Relaxed structures from a DFT study of Si substituting for Al at the metastable form of the coincidence interface of IrAl(110) with O-terminated α-quartz SiO2(0001)

They can include metastable forms and reference structures, such as a clean host or a free molecule. Learned potentials proposed many of the starting structures, and made any amorphous part.

A periodic cell (Al62Ir63O72Si31), relaxed in r2SCAN with the first 38 atoms held:
228
Lattice="0 8.4671 0 -14.9678 0 0 -0.5957 -0.9874 24.3808" pbc="T T T"
Al -13.239 5.797 0.033
Ir -11.657 3.868 0.146
Al -4.309 5.951 0.081
Ir -5.744 3.912 0.221
Ir -14.895 3.961 0.208
Ir -8.651 4.042 0.193
Ir -2.749 4.044 0.239
Ir -8.664 8.09 0.151
Ir -14.698 8.233 0.214
Ir -11.919 8.235 0.2
Ir -2.847 8.153 0.22
Ir -5.692 8.268 0.215
Si -12.256 1.557 21.5
Si -9.775 5.786 21.554
Si -14.774 5.717 21.72
Si -7.332 1.705 21.752
Si -2.222 1.683 21.795
Si -4.748 5.97 21.777
O -13.635 0.93 21.986
O -1.036 4.882 22.315
O -11.019 5.281 22.415
O -5.954 1.797 22.627
O -8.52 5.962 22.594
O -3.39 6.124 22.657
O -8.517 1.455 22.835
O -11.308 1.643 22.833
O -3.344 1.231 22.923
O -0.981 1.627 22.895
O -5.862 5.511 22.922
O -13.757 5.891 22.994
Al -14.227 0.885 23.607
Al -2.142 5.131 23.638
Al -4.931 0.855 23.801
Al -7.631 5.021 23.814
Al -10.921 5.033 24.148
Al -10.831 0.613 24.221
Al -1.972 0.691 24.34
Al -7.91 0.736 24.374
Al -13.238 3.763 2.091
Al -10.236 3.791 2.133
Al -10.265 8.015 2.075
Al -1.268 8.02 2.149
Ir -14.768 1.713 2.202
Ir -11.74 1.672 2.182
Ir -8.77 1.663 2.153
Ir -5.771 1.689 2.22
Ir -2.781 1.679 2.199
Al -7.256 3.802 2.176
Al -4.264 3.782 2.199
Al -1.299 3.814 2.231
Ir -14.744 5.907 2.187
Ir -11.76 5.902 2.154
Ir -8.773 5.918 2.181
Ir -5.775 5.915 2.202
Ir -2.766 5.937 2.245
Al -13.275 8.043 2.214
Al -7.254 8.01 2.168
Al -4.273 8.043 2.227
Al -13.249 1.69 4.248
Al -10.274 1.68 4.229
Al -13.263 5.916 4.235
Al -10.255 5.918 4.227
Al -7.275 5.92 4.249
Al -7.263 1.684 4.253
Al -4.265 1.687 4.285
Al -1.282 1.691 4.263
Ir -14.74 3.796 4.308
Ir -11.758 3.802 4.269
Ir -8.764 3.783 4.272
Ir -5.764 3.802 4.314
Ir -2.78 3.804 4.329
Al -4.269 5.925 4.27
Al -1.262 5.926 4.282
Ir -14.756 8.044 4.305
Ir -11.755 8.016 4.276
Ir -8.771 8.037 4.275
Ir -5.771 8.027 4.312
Ir -2.762 8.035 4.33
Ir -11.759 5.912 6.35
Ir -8.761 5.9 6.339
Ir -14.745 1.675 6.392
Ir -11.753 1.671 6.35
Ir -8.773 1.687 6.353
Ir -5.762 1.676 6.383
Ir -2.765 1.687 6.401
Al -13.247 3.799 6.414
Al -10.268 3.791 6.391
Al -7.253 3.794 6.399
Al -1.256 3.798 6.428
Ir -14.741 5.923 6.381
Ir -5.759 5.918 6.387
Ir -2.764 5.913 6.402
Al -13.258 8.031 6.434
Al -10.267 8.033 6.385
Al -7.275 8.037 6.404
Al -4.245 8.042 6.432
Al -4.273 3.797 6.457
Al -1.268 8.043 6.462
Ir -11.722 3.795 8.443
Al -10.246 5.925 8.426
Ir -8.779 8.047 8.422
Al -13.219 1.704 8.49
Al -10.289 1.678 8.514
Al -7.277 1.677 8.475
Ir -14.745 3.813 8.473
Ir -8.728 3.806 8.477
Ir -5.81 3.797 8.525
Ir -2.751 3.786 8.505
Al -13.271 5.901 8.54
Al -7.283 5.942 8.479
Al -4.241 5.921 8.521
Al -1.25 5.938 8.53
Ir -14.727 8.033 8.533
Ir -11.755 8.028 8.47
Ir -5.753 8.056 8.47
Ir -2.783 8.063 8.516
Al -4.26 1.701 8.565
Al -1.284 1.678 8.579
Ir -8.822 1.572 10.509
Ir -14.67 1.661 10.498
Ir -11.693 5.798 10.464
Ir -5.827 5.96 10.471
Ir -8.791 6.069 10.49
Ir -5.773 1.698 10.582
Ir -11.722 1.777 10.606
Ir -14.756 5.958 10.622
Ir -2.692 6.011 10.554
Al -7.26 -0.375 10.671
Al -10.109 3.846 10.674
Al -4.23 3.93 10.681
Ir -13.189 -0.421 10.843
Ir -2.894 1.648 10.755
Al -4.284 7.923 10.798
Ir -7.383 3.782 10.9
Ir -1.155 3.775 10.895
Al -13.276 3.751 11.211
Al -10.483 7.904 11.225
Al -1.156 -0.363 11.328
Si -4.53 1.513 12.541
Al -7.201 5.79 12.521
Al -10.076 1.659 12.615
Al -12.872 6.069 12.587
Al -1.895 5.237 12.788
Al -1.094 2.216 12.855
O -13.129 4.279 13.021
O -10.39 -0.061 13.067
O -1.07 0.291 13.113
O -7.553 4.159 13.122
O -4.787 0.041 13.269
O -2.266 3.733 13.733
O -4.545 2.54 13.822
O -6.868 6.891 13.78
O -9.563 2.584 13.946
O -14.796 2.49 14.024
O -1.976 6.479 13.991
O -12.196 6.707 14.029
Si -5.87 -0.498 14.393
Si -13.781 3.646 14.42
Si -8.492 3.691 14.378
Si -11.186 7.872 14.428
Si -1.333 7.855 14.487
Si -3.565 3.494 14.69
O -6.732 0.747 14.948
O -9.271 4.999 14.923
O -11.974 0.678 15.016
O -4.376 4.827 15.088
O -14.544 4.917 15.072
O -2.268 0.38 15.364
O -15.035 7.461 15.447
O -12.636 3.143 15.455
O -7.496 3.182 15.549
O -10.058 7.415 15.493
O -5.01 7.34 15.607
O -2.977 2.825 16.026
Si -9.521 6.033 16.136
Si -12.132 1.782 16.183
Si -7.003 1.775 16.16
Si -14.587 6.08 16.192
Si -4.56 5.944 16.257
Si -2.292 1.464 16.558
O -10.703 1.997 16.905
O -13.142 6.282 16.871
O -8.139 6.285 16.934
O -5.63 2.001 16.985
O -3.164 6.18 17.011
O -8.153 1.202 17.132
O -0.822 1.783 17.113
O -10.634 5.452 17.153
O -13.21 1.276 17.284
O -5.656 5.473 17.345
O -0.658 5.608 17.353
O -3.261 0.949 17.735
Si -9.562 1.405 17.887
Si -12.04 5.704 17.903
Si -7.107 5.682 18.017
Si -14.574 1.454 18.125
Si -2.074 5.756 18.111
Si -4.717 1.471 18.205
O -9.967 -0.044 18.47
O -12.508 4.289 18.523
O -7.591 4.24 18.553
O -14.93 0.101 18.94
O -5.429 0.205 18.873
O -2.549 4.392 18.853
O -9.381 2.427 19.128
O -11.882 6.772 19.102
O -14.434 2.661 19.188
O -1.977 6.897 19.244
O -4.525 2.662 19.28
O -7.032 6.673 19.303
Si -10.871 -0.588 19.696
Si -8.501 3.624 19.735
Si -13.364 3.729 19.773
Si -3.55 3.754 19.948
Si -6.264 -0.564 19.998
Si -0.999 -0.537 20.002
O -11.657 0.66 20.309
O -9.449 4.754 20.352
O -14.147 4.954 20.454
O -4.509 4.864 20.635
O -7.275 0.452 20.726
O -1.959 0.596 20.657
O -12.42 3.04 20.876
O -7.539 3.069 20.92
O -9.981 7.233 20.865
O -2.661 3.051 21.108
O -5.216 7.354 21.116
O -15.202 7.182 21.198

A periodic cell (Al62Ir63O72Si31), relaxed in r2SCAN with the first 38 atoms held:
228
Lattice="0 8.4671 0 -14.9678 0 0 -0.5957 -0.9874 24.3808" pbc="T T T"
Al -13.239 5.797 0.033
Ir -11.657 3.868 0.146
Al -4.309 5.951 0.081
Ir -5.744 3.912 0.221
Ir -14.895 3.961 0.208
Ir -8.651 4.042 0.193
Ir -2.749 4.044 0.239
Ir -8.664 8.09 0.151
Ir -14.698 8.233 0.214
Ir -11.919 8.235 0.2
Ir -2.847 8.153 0.22
Ir -5.692 8.268 0.215
Si -12.256 1.557 21.5
Si -9.775 5.786 21.554
Si -14.774 5.717 21.72
Si -7.332 1.705 21.752
Si -2.222 1.683 21.795
Si -4.748 5.97 21.777
O -13.635 0.93 21.986
O -1.036 4.882 22.315
O -11.019 5.281 22.415
O -5.954 1.797 22.627
O -8.52 5.962 22.594
O -3.39 6.124 22.657
O -8.517 1.455 22.835
O -11.308 1.643 22.833
O -3.344 1.231 22.923
O -0.981 1.627 22.895
O -5.862 5.511 22.922
O -13.757 5.891 22.994
Al -14.227 0.885 23.607
Al -2.142 5.131 23.638
Al -4.931 0.855 23.801
Al -7.631 5.021 23.814
Al -10.921 5.033 24.148
Al -10.831 0.613 24.221
Al -1.972 0.691 24.34
Al -7.91 0.736 24.374
Al -13.24 3.759 2.089
Al -10.24 3.788 2.134
Al -10.269 8.012 2.076
Al -1.271 8.017 2.147
Ir -14.772 1.709 2.203
Ir -11.745 1.668 2.184
Ir -8.776 1.659 2.154
Ir -5.778 1.684 2.219
Ir -2.787 1.675 2.199
Al -7.262 3.799 2.176
Al -4.27 3.777 2.195
Al -1.302 3.81 2.229
Ir -14.747 5.904 2.19
Ir -11.765 5.898 2.157
Ir -8.78 5.914 2.183
Ir -5.782 5.911 2.201
Ir -2.771 5.934 2.246
Al -13.278 8.039 2.213
Al -7.26 8.006 2.169
Al -4.279 8.039 2.225
Al -10.282 1.675 4.231
Al -13.27 5.91 4.237
Al -10.264 5.913 4.231
Al -13.258 1.685 4.25
Al -7.274 1.678 4.252
Al -4.274 1.681 4.281
Al -1.289 1.685 4.259
Ir -14.745 3.787 4.307
Ir -11.767 3.796 4.273
Ir -8.773 3.778 4.274
Ir -5.773 3.795 4.31
Ir -2.79 3.796 4.323
Al -7.284 5.915 4.25
Al -4.28 5.919 4.269
Al -1.269 5.921 4.279
Ir -14.764 8.042 4.308
Ir -11.765 8.012 4.279
Ir -8.779 8.033 4.278
Ir -5.779 8.023 4.313
Ir -2.773 8.032 4.331
Ir -8.771 5.895 6.342
Ir -14.783 1.668 6.418
Ir -11.772 1.665 6.353
Ir -8.784 1.68 6.355
Ir -5.768 1.673 6.378
Ir -2.759 1.685 6.412
Al -13.263 3.792 6.418
Al -10.28 3.786 6.394
Al -7.264 3.79 6.398
Al -4.283 3.79 6.449
Al -1.267 3.811 6.396
Ir -14.753 5.916 6.384
Ir -11.774 5.907 6.354
Ir -5.768 5.906 6.382
Ir -2.777 5.901 6.403
Al -13.271 8.027 6.433
Al -10.281 8.027 6.385
Al -7.278 8.028 6.414
Al -4.257 8.034 6.43
Al -1.285 8.015 6.442
Ir -11.745 3.793 8.444
Al -10.26 5.917 8.428
Ir -8.799 8.039 8.424
Al -13.217 1.7 8.503
Al -10.308 1.674 8.515
Al -7.284 1.67 8.469
Ir -2.733 3.742 8.487
Ir -14.798 3.782 8.457
Ir -8.739 3.803 8.473
Ir -5.808 3.808 8.516
Al -13.31 5.888 8.543
Al -7.288 5.937 8.488
Al -4.248 5.925 8.518
Ir -14.763 8.05 8.512
Ir -11.779 8.019 8.472
Ir -5.759 8.035 8.46
Ir -2.767 8.085 8.488
Al -4.298 1.676 8.55
Si -1.314 1.652 8.553
Al -1.279 5.936 8.551
Ir -14.801 1.665 10.432
Ir -8.839 1.578 10.5
Ir -5.796 1.666 10.523
Ir -11.728 5.81 10.453
Ir -5.806 5.951 10.486
Ir -8.803 6.05 10.492
Al -7.281 -0.39 10.643
Ir -2.848 1.603 10.646
Ir -11.75 1.786 10.611
Ir -14.784 5.974 10.633
Ir -2.768 6.063 10.576
Al -10.13 3.849 10.672
Al -4.213 3.882 10.661
Ir -13.214 -0.383 10.819
Ir -7.359 3.769 10.877
Ir -1.237 3.833 10.91
Al -13.355 3.734 11.205
Al -10.492 7.895 11.211
Al -4.405 7.873 11.309
Al -1.179 -0.368 11.361
Al -7.229 5.768 12.515
Al -4.549 1.637 12.621
Al -10.073 1.652 12.61
Al -12.913 6.065 12.571
Al -1.091 2.228 12.838
Al -1.934 5.252 12.823
O -10.411 -0.066 13.049
O -13.144 4.27 13.008
O -4.805 -0.094 13.132
O -1.087 0.305 13.123
O -7.565 4.132 13.105
O -2.277 3.746 13.76
O -6.876 6.823 13.813
O -14.802 2.494 14.019
O -9.565 2.562 13.951
O -2.011 6.516 14.007
O -12.233 6.718 14.006
O -4.543 2.526 14.068
Si -5.858 -0.547 14.349
Si -13.785 3.646 14.418
Si -8.488 3.668 14.373
Si -11.206 7.866 14.412
Si -1.351 -0.583 14.506
Si -3.532 3.52 14.793
O -6.689 0.741 14.864
O -9.265 4.974 14.925
O -11.977 0.676 15.012
O -14.542 4.928 15.06
O -4.31 4.886 15.146
O -2.267 0.44 15.367
O -12.641 3.14 15.455
O -7.478 3.157 15.529
O -10.072 7.392 15.462
O -15.054 7.468 15.458
O -4.976 7.387 15.589
Si -6.97 1.742 16.107
O -2.868 2.917 16.132
Si -9.525 6.022 16.122
Si -12.112 1.784 16.178
Si -14.594 6.082 16.189
Si -4.534 6.008 16.287
Si -2.256 1.497 16.59
O -10.669 1.998 16.874
O -13.149 6.284 16.868
O -8.15 6.29 16.927
O -5.612 1.965 16.958
O -8.131 1.156 17.068
O -0.77 1.739 17.133
O -10.64 5.45 17.141
O -3.16 6.267 17.07
O -13.159 1.275 17.308
O -0.663 5.597 17.344
O -5.652 5.54 17.351
O -3.238 0.96 17.749
Si -9.523 1.398 17.85
Si -12.039 5.713 17.898
Si -7.109 5.711 18.015
Si -14.524 1.441 18.148
Si -2.061 5.773 18.129
Si -4.704 1.472 18.195
O -9.949 -0.035 18.462
O -12.496 4.301 18.532
O -7.566 4.265 18.559
O -5.412 0.213 18.883
O -2.548 4.411 18.864
O -14.868 0.095 18.98
O -9.328 2.429 19.081
O -11.876 6.793 19.085
O -14.413 2.663 19.196
O -4.531 2.682 19.253
O -7.05 6.702 19.3
O -1.926 6.898 19.27
Si -10.859 -0.576 19.685
Si -8.483 3.631 19.727
Si -13.353 3.738 19.779
Si -3.556 3.759 19.942
Si -6.259 -0.554 19.998
Si -0.963 -0.527 20.023
O -11.643 0.67 20.308
O -9.447 4.744 20.355
O -14.146 4.964 20.45
O -4.516 4.863 20.636
O -7.274 0.456 20.727
O -1.939 0.605 20.655
O -12.417 3.047 20.888
O -7.534 3.069 20.92
O -9.979 7.229 20.856
O -2.674 3.045 21.104
O -5.217 7.353 21.117
O -15.19 7.195 21.234

A periodic cell (Al62Ir63O72Si31), relaxed in r2SCAN with the first 38 atoms held:
228
Lattice="0 8.4671 0 -14.9678 0 0 -0.5957 -0.9874 24.3808" pbc="T T T"
Al -13.239 5.797 0.033
Ir -11.657 3.868 0.146
Al -4.309 5.951 0.081
Ir -5.744 3.912 0.221
Ir -14.895 3.961 0.208
Ir -8.651 4.042 0.193
Ir -2.749 4.044 0.239
Ir -8.664 8.09 0.151
Ir -14.698 8.233 0.214
Ir -11.919 8.235 0.2
Ir -2.847 8.153 0.22
Ir -5.692 8.268 0.215
Si -12.256 1.557 21.5
Si -9.775 5.786 21.554
Si -14.774 5.717 21.72
Si -7.332 1.705 21.752
Si -2.222 1.683 21.795
Si -4.748 5.97 21.777
O -13.635 0.93 21.986
O -1.036 4.882 22.315
O -11.019 5.281 22.415
O -5.954 1.797 22.627
O -8.52 5.962 22.594
O -3.39 6.124 22.657
O -8.517 1.455 22.835
O -11.308 1.643 22.833
O -3.344 1.231 22.923
O -0.981 1.627 22.895
O -5.862 5.511 22.922
O -13.757 5.891 22.994
Al -14.227 0.885 23.607
Al -2.142 5.131 23.638
Al -4.931 0.855 23.801
Al -7.631 5.021 23.814
Al -10.921 5.033 24.148
Al -10.831 0.613 24.221
Al -1.972 0.691 24.34
Al -7.91 0.736 24.374
Al -13.243 3.761 2.089
Al -10.241 3.789 2.131
Al -10.27 8.013 2.075
Al -1.272 8.018 2.149
Ir -14.774 1.711 2.203
Ir -11.747 1.67 2.182
Ir -8.776 1.661 2.152
Ir -5.776 1.686 2.22
Ir -2.786 1.677 2.2
Al -7.261 3.8 2.174
Al -4.268 3.779 2.197
Al -1.302 3.812 2.23
Ir -14.749 5.906 2.188
Ir -11.766 5.901 2.155
Ir -8.78 5.916 2.18
Ir -5.78 5.912 2.202
Ir -2.771 5.935 2.247
Al -13.282 8.041 2.215
Al -7.259 8.008 2.168
Al -4.277 8.04 2.228
Al -13.259 1.687 4.248
Al -10.284 1.676 4.226
Al -7.274 1.679 4.25
Al -13.275 5.914 4.238
Al -10.264 5.916 4.228
Al -7.287 5.917 4.246
Al -4.272 1.682 4.285
Al -1.29 1.687 4.264
Ir -14.749 3.793 4.308
Ir -11.768 3.8 4.267
Ir -8.773 3.779 4.269
Ir -5.773 3.797 4.311
Ir -2.788 3.8 4.328
Al -4.277 5.922 4.271
Al -1.268 5.925 4.284
Ir -14.767 8.041 4.31
Ir -11.766 8.013 4.277
Ir -8.779 8.034 4.275
Ir -5.779 8.023 4.315
Ir -2.77 8.032 4.336
Ir -11.766 1.668 6.348
Ir -8.786 1.682 6.35
Ir -11.774 5.911 6.349
Ir -8.772 5.896 6.339
Ir -14.76 1.67 6.395
Ir -5.776 1.672 6.384
Ir -2.776 1.686 6.408
Al -13.261 3.798 6.41
Al -10.282 3.789 6.383
Al -7.272 3.79 6.389
Al -4.286 3.793 6.449
Al -1.265 3.796 6.424
Ir -14.757 5.923 6.39
Ir -5.776 5.908 6.383
Ir -2.773 5.905 6.403
Al -13.273 8.028 6.436
Al -10.281 8.029 6.382
Al -7.283 8.029 6.412
Al -4.254 8.034 6.435
Al -1.288 8.038 6.481
Ir -11.737 3.794 8.434
Al -10.263 5.922 8.423
Ir -8.797 8.038 8.419
Al -13.231 1.701 8.486
Al -10.306 1.675 8.511
Al -7.296 1.671 8.464
Al -4.283 1.662 8.538
Ir -14.764 3.81 8.464
Ir -8.74 3.807 8.464
Ir -5.806 3.805 8.525
Ir -2.787 3.791 8.519
Al -13.294 5.898 8.548
Al -7.286 5.935 8.497
Al -4.264 5.946 8.491
Ir -14.745 8.029 8.545
Ir -11.771 8.024 8.469
Ir -5.768 8.035 8.475
Ir -2.8 8.046 8.534
Al -1.305 1.675 8.588
Al -1.283 5.935 8.563
Ir -8.838 1.557 10.501
Ir -14.674 1.668 10.49
Ir -5.817 1.715 10.515
Si -4.241 3.897 10.545
Ir -11.713 5.793 10.462
Ir -5.787 5.899 10.499
Ir -8.806 6.067 10.493
Al -7.268 -0.39 10.639
Ir -11.737 1.778 10.606
Ir -14.798 5.979 10.641
Ir -2.809 5.963 10.583
Ir -2.932 1.683 10.681
Al -10.134 3.838 10.664
Ir -13.207 -0.417 10.841
Ir -7.451 3.767 10.887
Ir -1.144 3.783 10.898
Al -13.286 3.753 11.218
Al -10.506 7.902 11.218
Al -1.214 -0.337 11.291
Al -4.373 7.871 11.285
Al -7.247 5.773 12.514
Al -4.592 1.641 12.628
Al -10.101 1.655 12.606
Al -12.878 6.071 12.591
Al -1.909 5.233 12.802
Al -1.128 2.256 12.876
O -13.135 4.281 13.023
O -10.402 -0.066 13.057
O -4.827 -0.095 13.117
O -1.108 0.322 13.082
O -7.562 4.125 13.095
O -2.283 3.723 13.743
O -6.888 6.816 13.817
O -9.579 2.574 13.937
O -14.801 2.492 14.024
O -1.985 6.507 13.979
O -12.203 6.706 14.034
O -4.565 2.528 14.076
Si -5.867 -0.552 14.343
Si -13.784 3.646 14.424
Si -8.494 3.669 14.365
Si -11.188 7.869 14.425
Si -1.339 -0.581 14.468
Si -3.539 3.515 14.787
O -6.696 0.736 14.862
O -9.256 4.985 14.915
O -11.969 0.677 15.017
O -14.547 4.922 15.068
O -4.293 4.891 15.139
O -2.254 0.437 15.341
O -15.038 7.475 15.421
O -12.64 3.139 15.459
O -7.486 3.152 15.52
O -10.051 7.406 15.475
O -4.978 7.384 15.579
Si -6.972 1.741 16.102
O -2.862 2.908 16.117
Si -9.519 6.023 16.122
Si -12.109 1.785 16.183
Si -14.592 6.096 16.177
Si -4.532 6.009 16.281
Si -2.252 1.485 16.574
O -10.666 2.002 16.878
O -13.15 6.294 16.863
O -8.148 6.284 16.933
O -5.614 1.967 16.951
O -8.129 1.158 17.07
O -0.771 1.727 17.128
O -10.644 5.448 17.128
O -3.165 6.277 17.072
O -13.157 1.274 17.311
O -5.651 5.532 17.34
O -0.666 5.628 17.335
O -3.243 0.948 17.725
Si -9.521 1.399 17.853
Si -12.041 5.715 17.891
Si -7.102 5.707 18.016
Si -14.525 1.44 18.147
Si -2.061 5.786 18.127
Si -4.7 1.473 18.185
O -9.946 -0.033 18.464
O -12.501 4.305 18.526
O -7.558 4.261 18.563
O -5.408 0.22 18.884
O -2.539 4.419 18.861
O -14.864 0.095 18.983
O -9.325 2.43 19.084
O -11.871 6.792 19.08
O -14.418 2.667 19.189
O -4.516 2.686 19.237
O -7.039 6.702 19.297
O -1.93 6.905 19.273
Si -10.858 -0.576 19.685
Si -8.48 3.632 19.729
Si -13.354 3.74 19.775
Si -3.548 3.763 19.937
Si -6.255 -0.552 19.998
Si -0.961 -0.524 20.025
O -11.645 0.668 20.308
O -9.445 4.746 20.354
O -14.146 4.964 20.45
O -4.513 4.864 20.634
O -7.272 0.456 20.725
O -1.937 0.608 20.654
O -12.418 3.045 20.881
O -7.533 3.071 20.923
O -9.979 7.229 20.857
O -2.673 3.045 21.102
O -5.214 7.355 21.117
O -15.19 7.196 21.235

A periodic cell (Al62Ir63O72Si31), relaxed in r2SCAN with the first 38 atoms held:
228
Lattice="0 8.4671 0 -14.9678 0 0 -0.5957 -0.9874 24.3808" pbc="T T T"
Al -13.239 5.797 0.033
Ir -11.657 3.868 0.146
Al -4.309 5.951 0.081
Ir -5.744 3.912 0.221
Ir -14.895 3.961 0.208
Ir -8.651 4.042 0.193
Ir -2.749 4.044 0.239
Ir -8.664 8.09 0.151
Ir -14.698 8.233 0.214
Ir -11.919 8.235 0.2
Ir -2.847 8.153 0.22
Ir -5.692 8.268 0.215
Si -12.256 1.557 21.5
Si -9.775 5.786 21.554
Si -14.774 5.717 21.72
Si -7.332 1.705 21.752
Si -2.222 1.683 21.795
Si -4.748 5.97 21.777
O -13.635 0.93 21.986
O -1.036 4.882 22.315
O -11.019 5.281 22.415
O -5.954 1.797 22.627
O -8.52 5.962 22.594
O -3.39 6.124 22.657
O -8.517 1.455 22.835
O -11.308 1.643 22.833
O -3.344 1.231 22.923
O -0.981 1.627 22.895
O -5.862 5.511 22.922
O -13.757 5.891 22.994
Al -14.227 0.885 23.607
Al -2.142 5.131 23.638
Al -4.931 0.855 23.801
Al -7.631 5.021 23.814
Al -10.921 5.033 24.148
Al -10.831 0.613 24.221
Al -1.972 0.691 24.34
Al -7.91 0.736 24.374
Al -13.235 3.758 2.092
Al -10.234 3.785 2.134
Al -10.262 8.009 2.075
Al -1.265 8.015 2.149
Ir -14.764 1.708 2.203
Ir -11.736 1.666 2.183
Ir -8.767 1.657 2.154
Ir -5.768 1.682 2.218
Ir -2.777 1.674 2.198
Al -7.254 3.796 2.175
Al -4.261 3.775 2.198
Al -1.294 3.808 2.232
Ir -14.74 5.902 2.191
Ir -11.757 5.896 2.156
Ir -8.771 5.912 2.182
Ir -5.772 5.909 2.201
Ir -2.761 5.932 2.244
Al -13.273 8.036 2.215
Al -7.252 8.004 2.168
Al -4.27 8.036 2.227
Al -13.245 1.681 4.248
Al -10.265 1.67 4.227
Al -13.258 5.906 4.239
Al -10.25 5.908 4.23
Al -7.269 5.911 4.248
Al -7.257 1.673 4.253
Al -4.259 1.678 4.282
Al -1.275 1.682 4.262
Ir -14.733 3.787 4.312
Ir -11.754 3.792 4.273
Ir -8.757 3.773 4.273
Ir -5.759 3.792 4.309
Ir -2.772 3.795 4.325
Al -4.262 5.915 4.269
Al -1.256 5.917 4.285
Ir -14.751 8.034 4.309
Ir -11.749 8.006 4.276
Ir -8.763 8.028 4.277
Ir -5.764 8.018 4.312
Ir -2.756 8.027 4.329
Ir -11.74 1.659 6.344
Ir -8.75 5.888 6.339
Ir -14.739 1.66 6.39
Ir -8.761 1.671 6.354
Ir -5.751 1.667 6.381
Ir -2.757 1.678 6.397
Al -13.252 3.789 6.43
Al -10.257 3.779 6.388
Al -7.241 3.781 6.398
Al -1.245 3.786 6.435
Ir -14.737 5.912 6.392
Ir -11.755 5.898 6.354
Ir -5.751 5.899 6.38
Ir -2.756 5.897 6.396
Al -13.246 8.016 6.43
Al -10.258 8.018 6.384
Al -7.257 8.023 6.414
Al -4.237 8.026 6.432
Al -4.261 3.785 6.452
Al -1.269 8.028 6.473
Ir -11.708 3.777 8.444
Al -10.232 5.907 8.418
Ir -8.773 8.027 8.426
Al -13.183 1.692 8.458
Al -10.268 1.66 8.511
Al -7.256 1.661 8.474
Al -4.247 1.668 8.55
Ir -14.756 3.778 8.51
Ir -8.713 3.792 8.47
Ir -5.791 3.798 8.525
Ir -2.748 3.783 8.501
Al -7.262 5.928 8.488
Al -4.24 5.918 8.514
Al -1.251 5.923 8.542
Ir -14.708 8.03 8.53
Ir -11.748 8.008 8.475
Ir -5.742 8.028 8.463
Ir -2.772 8.029 8.507
Al -1.29 1.661 8.568
Al -13.279 5.879 8.555
Ir -8.799 1.554 10.508
Ir -14.638 1.657 10.492
Ir -5.761 1.651 10.529
Ir -11.669 5.772 10.455
Ir -5.787 5.939 10.496
Ir -8.783 6.031 10.491
Al -7.247 -0.409 10.645
Ir -11.704 1.726 10.587
Ir -14.779 5.892 10.627
Ir -2.744 6.007 10.565
Ir -2.876 1.547 10.663
Al -10.089 3.808 10.669
Al -4.193 3.867 10.693
Ir -13.157 7.993 10.844
Ir -7.328 3.752 10.875
Ir -1.272 3.716 11.024
Al -1.134 -0.413 11.163
Al -13.24 3.734 11.153
Al -10.457 7.883 11.224
Al -4.366 7.833 11.35
Al -7.207 5.758 12.525
Al -10.067 1.638 12.607
Si -0.587 2.004 12.58
Al -12.909 6.061 12.56
Al -4.53 1.629 12.659
Al -1.982 5.36 12.835
O -13.121 4.256 12.997
O -10.39 -0.078 13.068
O -0.93 0.381 13.082
O -7.569 4.13 13.112
O -4.807 -0.098 13.159
O -6.887 6.833 13.814
O -9.595 2.585 13.937
O -2.455 4.098 13.883
O -2.035 6.722 13.906
O -14.819 2.507 13.962
O -12.223 6.697 14.006
O -4.555 2.551 14.074
Si -5.88 -0.534 14.367
Si -13.786 3.682 14.395
Si -8.509 3.68 14.372
Si -11.21 7.857 14.416
Si -1.313 -0.469 14.492
O -6.72 0.762 14.85
Si -3.639 3.627 14.825
O -9.278 4.995 14.919
O -12.007 0.667 14.998
O -14.569 4.94 15.032
O -2.222 0.574 15.311
O -4.591 4.862 15.264
O -12.699 3.118 15.448
O -7.522 3.163 15.544
O -10.094 7.403 15.492
O -15.056 7.495 15.455
O -5.028 7.426 15.638
Si -7.003 1.747 16.106
Si -9.538 6.025 16.132
Si -12.148 1.765 16.174
O -2.94 2.997 16.151
Si -14.615 6.094 16.176
Si -4.611 6.042 16.349
Si -2.286 1.592 16.567
O -13.164 6.269 16.85
O -10.711 1.99 16.875
O -8.166 6.292 16.943
O -5.657 1.964 16.973
O -3.166 6.251 17.02
O -8.169 1.146 17.054
O -0.804 1.83 17.139
O -10.656 5.438 17.14
O -13.209 1.265 17.291
O -0.681 5.607 17.329
O -5.655 5.662 17.513
O -3.26 0.967 17.697
Si -9.553 1.393 17.844
Si -12.058 5.705 17.892
Si -14.568 1.457 18.142
Si -7.155 5.742 18.074
Si -2.089 5.768 18.107
Si -4.722 1.457 18.185
O -9.975 -0.04 18.456
O -12.518 4.293 18.522
O -7.588 4.273 18.571
O -2.573 4.407 18.847
O -14.931 0.097 18.939
O -5.418 0.183 18.869
O -9.346 2.425 19.073
O -11.896 6.786 19.078
O -14.415 2.647 19.219
O -4.536 2.655 19.26
O -1.964 6.887 19.259
O -7.149 6.725 19.364
Si -10.877 -0.585 19.683
Si -8.502 3.624 19.73
Si -13.354 3.731 19.784
Si -3.567 3.748 19.937
Si -6.274 -0.556 20.002
Si -0.995 -0.539 20.007
O -11.656 0.663 20.307
O -9.467 4.736 20.358
O -14.142 4.955 20.457
O -4.52 4.851 20.645
O -7.271 0.471 20.722
O -1.957 0.592 20.662
O -12.405 3.047 20.885
O -7.55 3.069 20.923
O -9.991 7.224 20.85
O -2.668 3.042 21.093
O -5.222 7.347 21.109
O -15.193 7.186 21.204
